Relaxed structures: P63/mmc ZrNi3(0001) on Fm-3m ThO2(111)

4 cells of ZrNi3(0001) on 7 of ThO2(111), with [1-210] along [2-31]; the film is strained by −0.4% and −0.4% in the plane and +0.4% along its normal. The learned potential PET-MAD placed the film on the substrate, for up to three pairs of terminations. DFT then relaxed up to 6 Å on each side of the interface, with the rest of the substrate held and the rest of the film rigid, and the same atoms of each slab alone.

The interface (72 Ni, 84 O, 42 Th and 24 Zr atoms), relaxed in r2SCAN+rVV10:
222
Lattice="-1.9762 10.2688 0 -7.9049 -6.8458 0 0 0 44.8" pbc="T T F"
O -5.933 -3.422 7.232
O -7.909 0.001 7.232
O -3.957 0.001 7.232
O -0.005 0.001 7.232
O -5.933 3.424 7.232
O -1.981 3.424 7.232
O -3.957 6.847 7.232
Th -7.908 -2.283 7.967
Th -3.955 -2.283 7.967
Th -5.931 1.14 7.967
Th -1.979 1.14 7.967
Th -7.908 4.563 7.967
Th -3.955 4.563 7.967
Th -1.979 7.986 7.967
O -7.906 -4.561 8.808
O -5.93 -1.138 8.808
O -1.977 -1.138 8.808
O -7.906 2.284 8.808
O -3.954 2.284 8.808
O -5.93 5.707 8.808
O -1.977 5.707 8.808
O -7.905 -2.282 10.318
O -3.952 -2.282 10.318
O -5.928 1.141 10.318
O -1.976 1.14 10.318
O -7.905 4.563 10.318
O -3.952 4.563 10.318
O -1.976 7.986 10.318
Th -7.907 -4.564 11.136
Th -5.931 -1.141 11.136
Th -1.978 -1.141 11.136
Th -7.907 2.282 11.136
Th -3.955 2.282 11.136
Th -5.931 5.705 11.136
Th -1.978 5.705 11.136
O -5.929 -3.423 11.953
O -7.905 0 11.953
O -3.952 0 11.953
O 0 0 11.953
O -5.929 3.423 11.953
O -1.976 3.423 11.953
O -3.952 6.846 11.953
O -7.905 -4.564 13.566
O -5.929 -1.141 13.566
O -1.976 -1.141 13.566
O -7.905 2.282 13.566
O -3.952 2.282 13.566
O -5.929 5.705 13.566
O -1.976 5.705 13.566
Th -5.929 -3.423 14.373
Th -7.905 0 14.373
Th -3.952 0 14.373
Th 0 0 14.373
Th -5.929 3.423 14.373
Th -1.976 3.423 14.373
Th -3.952 6.846 14.373
O -7.905 -2.282 15.18
O -3.952 -2.282 15.18
O -5.929 1.141 15.18
O -1.976 1.141 15.18
O -7.905 4.564 15.18
O -3.952 4.564 15.18
O -1.976 7.987 15.18
O -5.929 -3.423 16.794
O -7.905 0 16.794
O -3.952 0 16.794
O 0 0 16.794
O -5.929 3.423 16.794
O -1.976 3.423 16.794
O -3.952 6.846 16.794
Th -7.905 -2.282 17.6
Th -3.952 -2.282 17.6
Th -5.929 1.141 17.6
Th -1.976 1.141 17.6
Th -7.905 4.564 17.6
Th -3.952 4.564 17.6
Th -1.976 7.987 17.6
O -7.905 -4.564 18.407
O -5.929 -1.141 18.407
O -1.976 -1.141 18.407
O -7.905 2.282 18.407
O -3.952 2.282 18.407
O -5.929 5.705 18.407
O -1.976 5.705 18.407
O -7.91 -2.293 20.025
O -3.945 -2.281 20.029
O -1.969 1.112 20.017
O -5.946 1.156 20.006
O -7.901 4.564 20.027
O -3.941 4.574 20.007
O -1.98 7.992 20.027
Th -7.929 -4.582 20.824
Th -5.949 -1.121 20.798
Th -1.971 -1.147 20.821
Th -3.955 2.299 20.83
Th -5.907 5.691 20.806
Th -7.888 2.284 20.856
Th -1.955 5.682 20.855
O -5.929 -3.427 21.63
O -7.908 0.017 21.615
O -4.034 0.045 21.612
O -2.004 3.347 21.619
O -5.874 3.464 21.643
O -9.859 3.415 21.678
O -3.915 6.816 21.662
O -2.173 -1.088 23.148
O -7.939 -4.559 23.241
O -6.021 -1.118 23.213
O -1.71 5.44 23.231
O -5.904 5.742 23.224
O -7.69 2.278 23.256
O -3.963 2.297 23.328
Th -5.897 -3.461 23.938
O -1.987 7.964 23.928
Th -7.962 -0.024 24.038
Th -4.063 0.004 23.988
Th -3.994 6.988 24.023
Th -1.932 3.336 24.146
Th -9.842 3.37 24.057
Th -5.871 3.513 24.12
O -7.905 4.567 24.715
O -4.066 -2.194 24.809
O -3.791 4.742 24.815
O -2.032 0.905 24.871
O -7.658 -2.49 25.198
O -6.045 1.246 25.183
Ni -7.879 4.467 26.713
Ni -4.21 -1.69 26.765
Zr -2.302 0.222 26.904
Ni -4.823 1.082 26.872
Ni -0.93 4.541 26.884
Zr -3.439 5.211 26.888
Zr -7.287 1.874 26.991
Ni -5.891 6.148 27.028
Ni -1.407 7.04 26.954
Ni -3.807 7.82 26.992
Ni -1.866 9.563 27.006
Zr -6.437 -3.226 27.12
Ni -6.912 -0.692 27.068
Ni -0.385 1.856 27.09
Ni -2.888 2.752 27.097
Ni -5.378 3.571 27.107
Ni -2.912 -1.362 29.018
Ni -3.47 1.357 29.033
Ni -1.797 5.59 29.024
Ni -6.863 -4.797 29.101
Ni -4.752 -2.938 29.078
Ni -7.395 -2.045 29.115
Zr -5.318 -0.422 29.053
Ni -7.85 0.369 29.077
Ni -0.829 0.446 29.09
Ni -5.772 2.145 29.101
Zr -1.409 3.024 29.139
Ni -8.378 3.098 29.058
Ni -3.927 3.78 29.117
Zr -6.368 4.735 29.105
Ni -4.429 6.495 29.065
Zr -2.388 8.132 29.127
Zr -6.337 -3.272 31.23
Ni -8.775 -2.31 31.222
Ni -4.303 -1.626 31.205
Ni -6.915 -0.714 31.212
Ni -9.231 0.065 31.203
Zr -2.398 0.148 31.204
Ni -4.833 1.093 31.209
Ni -0.347 1.784 31.223
Zr -7.337 1.866 31.221
Ni -2.999 2.689 31.214
Ni -5.298 3.5 31.223
Ni -7.921 4.412 31.225
Zr -3.379 5.289 31.208
Ni -5.815 6.245 31.213
Ni -3.981 7.841 31.205
Ni -1.864 9.665 31.214
Ni -6.872 -4.798 33.34
Ni -4.757 -2.965 33.34
Ni -7.4 -2.049 33.339
Ni -2.919 -1.375 33.34
Ni -7.86 0.336 33.34
Ni -0.804 0.458 33.34
Ni -3.447 1.374 33.339
Ni -5.745 2.169 33.34
Ni -8.388 3.086 33.339
Ni -3.907 3.759 33.34
Ni -1.792 5.592 33.34
Ni -4.436 6.509 33.339
Zr -5.354 -0.418 33.352
Zr -1.401 3.005 33.352
Zr -6.342 4.717 33.352
Zr -2.389 8.139 33.352
Zr -6.343 -3.271 35.466
Ni -4.313 -1.622 35.486
Ni -6.918 -0.719 35.484
Zr -2.391 0.152 35.466
Ni -4.834 1.088 35.484
Ni -0.36 1.801 35.486
Zr -7.332 1.863 35.466
Ni -2.965 2.704 35.484
Ni -5.301 3.513 35.486
Ni -7.906 4.416 35.484
Ni -0.881 4.511 35.484
Zr -3.379 5.286 35.466
Ni -5.822 6.223 35.484
Ni -1.348 6.936 35.486
Ni -3.954 7.839 35.484
Ni -1.869 9.645 35.484
Ni -6.842 -4.717 37.547
Ni -4.843 -2.98 37.548
Ni -7.342 -2.115 37.546
Ni -2.889 -1.294 37.547
Ni -7.83 0.417 37.547
Ni -0.89 0.443 37.548
Ni -3.39 1.308 37.546
Ni -5.831 2.154 37.548
Ni -8.33 3.02 37.546
Ni -3.878 3.84 37.547
Ni -1.879 5.577 37.548
Ni -4.378 6.443 37.546
Zr -5.354 -0.415 37.607
Zr -1.402 3.009 37.607
Zr -6.342 4.72 37.607
Zr -2.39 8.143 37.607

The strained slab of P63/mmc ZrNi3(0001) alone (72 Ni and 24 Zr atoms), relaxed in r2SCAN+rVV10:
96
Lattice="-1.9762 10.2688 0 -7.9049 -6.8458 0 0 0 24" pbc="T T F"
Zr -6.319 -3.292 6.694
Ni -4.351 -1.571 6.749
Ni -6.799 -0.723 6.749
Zr -2.366 0.131 6.694
Ni -4.842 0.97 6.747
Zr -7.307 1.843 6.694
Ni -0.399 1.852 6.749
Ni -2.847 2.7 6.749
Ni -5.34 3.564 6.749
Ni -7.787 4.412 6.749
Ni -0.89 4.393 6.747
Zr -3.354 5.265 6.694
Ni -5.83 6.104 6.747
Ni -1.387 6.987 6.749
Ni -3.835 7.835 6.749
Ni -1.878 9.527 6.747
Ni -6.841 -4.801 8.795
Ni -4.751 -2.994 8.797
Ni -7.366 -2.089 8.797
Ni -2.889 -1.379 8.795
Zr -5.332 -0.444 8.84
Ni -7.83 0.333 8.795
Ni -0.799 0.429 8.797
Ni -3.413 1.334 8.797
Ni -5.739 2.14 8.797
Ni -8.354 3.046 8.797
Zr -1.379 2.979 8.839
Ni -3.877 3.756 8.795
Zr -6.32 4.691 8.84
Ni -1.787 5.563 8.797
Ni -4.402 6.469 8.797
Zr -2.368 8.114 8.84
Ni -8.227 -5.085 10.946
Zr -6.32 -3.295 10.923
Ni -8.755 -2.34 10.945
Ni -4.274 -1.662 10.946
Ni -6.916 -0.747 10.946
Ni -9.215 0.05 10.946
Zr -2.367 0.128 10.923
Ni -4.803 1.083 10.945
Zr -7.308 1.839 10.923
Ni -2.963 2.676 10.946
Ni -9.744 2.795 10.945
Ni -5.263 3.473 10.946
Ni -7.904 4.388 10.946
Zr -3.356 5.262 10.923
Ni -5.791 6.218 10.945
Ni -3.952 7.811 10.946
Ni -6.848 -4.821 13.061
Ni -4.733 -2.988 13.062
Ni -7.377 -2.071 13.061
Ni -2.896 -1.398 13.061
Zr -5.33 -0.441 13.073
Ni -7.836 0.313 13.061
Ni -0.781 0.435 13.062
Ni -3.424 1.351 13.061
Ni -5.721 2.146 13.062
Zr -1.378 2.982 13.073
Ni -8.365 3.063 13.061
Ni -3.884 3.736 13.061
Zr -6.318 4.694 13.073
Ni -1.769 5.569 13.062
Ni -4.412 6.486 13.061
Zr -2.366 8.117 13.073
Ni -8.242 -5.067 15.208
Zr -6.32 -3.294 15.188
Ni -8.763 -2.358 15.206
Ni -4.29 -1.644 15.208
Ni -6.895 -0.742 15.206
Ni -9.23 0.067 15.208
Zr -2.368 0.129 15.188
Ni -4.811 1.065 15.206
Zr -7.308 1.841 15.188
Ni -2.942 2.681 15.206
Ni -9.751 2.777 15.206
Ni -5.278 3.49 15.208
Ni -7.883 4.393 15.206
Zr -3.356 5.263 15.188
Ni -5.799 6.2 15.206
Ni -3.93 7.816 15.206
Ni -6.819 -4.74 17.269
Ni -4.82 -3.003 17.27
Ni -7.319 -2.137 17.268
Ni -2.866 -1.317 17.269
Zr -5.331 -0.437 17.329
Ni -7.807 0.394 17.269
Ni -0.867 0.42 17.27
Ni -3.367 1.286 17.268
Ni -5.808 2.132 17.27
Ni -8.307 2.997 17.268
Zr -1.379 2.986 17.329
Ni -3.854 3.817 17.269
Zr -6.319 4.697 17.329
Ni -1.855 5.555 17.27
Ni -4.355 6.42 17.268
Zr -2.367 8.12 17.329
